Relaxed point defects in Sr3Te2Sb2MgCd (R3m)

Each is one defect in a periodic cell, named by the atoms that it adds and removes. Nearby atoms may have rearranged, and its site needn't be the most stable one. Unless it was free, the lattice is the bulk crystal's, which may come from another functional.

One Te vacancy (Cd7Mg7Sb14Sr21Te13), relaxed in r2SCAN+rVV10:
62
Lattice="11.7759 4.0793 0 -14.131 -16.3171 0 9.4207 2.7195 -15.5309" pbc="T T T"
Te -2.379 -12.249 -13.627
Te 0.02 -8.175 -13.624
Te 4.712 -8.163 -13.617
Te 7.068 -4.053 -13.625
Te 9.417 0 -13.616
Te 14.132 0.001 -13.608
Te 16.49 4.082 -13.619
Sr -0.007 -10.883 -11.693
Sr 2.354 -6.802 -11.684
Sr 7.063 -6.791 -11.691
Sr 4.714 -2.719 -11.684
Sr 9.425 -2.723 -11.69
Sr 7.063 1.357 -11.679
Sr 11.774 1.363 -11.685
Sb -2.357 -9.524 -9.691
Sb 2.352 -9.522 -9.69
Sb -0.003 -5.44 -9.691
Sb 4.705 -5.439 -9.686
Sb 7.066 -1.368 -9.683
Sb 9.418 2.72 -9.689
Sb 14.133 2.723 -9.688
Mg -0.002 -8.161 -8.752
Mg 4.707 -8.158 -8.75
Mg -2.355 -12.242 -8.749
Mg 2.351 -4.075 -8.745
Mg 7.064 -4.087 -8.741
Mg 4.715 0 -8.741
Mg 9.418 -0.002 -8.75
Cd -2.352 -9.522 -6.759
Cd 2.364 -9.516 -6.759
Cd 0.004 -5.432 -6.761
Cd 4.7 -5.428 -6.753
Cd 7.071 -1.374 -6.751
Cd 2.373 -1.343 -6.753
Cd 9.424 2.721 -6.762
Sb -7.06 -12.232 -5.825
Sb -2.351 -12.241 -5.82
Sb 0.003 -8.156 -5.834
Sb 2.343 -4.061 -5.818
Sb 7.068 -4.099 -5.815
Sb 4.734 0.012 -5.813
Sb 9.422 0.001 -5.824
Sr 0.01 -10.879 -3.85
Sr -2.357 -6.805 -3.851
Sr 2.356 -6.791 -3.853
Sr 4.714 -2.718 -3.851
Sr -4.707 -10.93 -3.815
Sr -0.043 -2.698 -3.816
Sr 7.115 1.39 -3.817
Te -9.41 -13.594 -1.93
Te -7.056 -9.522 -1.928
Te -2.356 -9.527 -1.927
Te -0.004 -5.436 -1.929
Te 2.348 -1.364 -1.928
Te 7.069 -1.349 -1.93
Sr -7.027 -12.256 -0.035
Sr -4.705 -8.15 -0.003
Sr 0.001 -8.16 -0.004
Sr 2.359 -4.085 -0.002
Sr -2.355 -4.037 -0.036
Sr 4.704 0.001 -0.004
Sr 11.738 4.055 -0.036
